Relaxed crystal structures

CuSbSe2 (Pnma), relaxed in r2SCAN:
{"group": "Pnma", "cell": {"a": 6.571, "b": 4.115, "c": 14.428}, "sites": [["Sb", "4c", 0.2573, 0.25, 0.0476], ["Cu", "4c", 1.0105, 0.75, 0.1806], ["Se", "4c", 0.8799, 0.25, 0.1045], ["Se", "4c", 0.3789, 0.75, 0.1638]]}

YInSe2 (P63/mmc), relaxed in r2SCAN:
{"group": "P6_3/mmc", "cell": {"a": 4.122, "c": 15.532}, "sites": [["Y", "2a", 0, 0, 0], ["In", "2c", "1/3", "2/3", 0.25], ["Se", "4f", "1/3", "2/3", 0.6037]]}

CuScSe2 (P63mc), relaxed in r2SCAN:
{"group": "P6_3mc", "cell": {"a": 3.914, "c": 12.608}, "sites": [["Sc", "2b", "1/3", "2/3", 0], ["Cu", "2a", 0, 0, 0.3028], ["Se", "2a", 0, 0, 0.1134], ["Se", "2b", "1/3", "2/3", 0.3709]]}

SrSnSe2 (Pmn21), relaxed in r2SCAN:
{"group": "Pmn2_1", "cell": {"a": 4.332, "b": 12.394, "c": 4.421}, "sites": [["Sn", "2a", 0, 0.1244, 0.05], ["Sr", "2a", 0, 0.629, 0.0411], ["Se", "2a", 0, 0.8792, -0.0249], ["Se", "2a", 0, 0.3733, 0.0432]]}
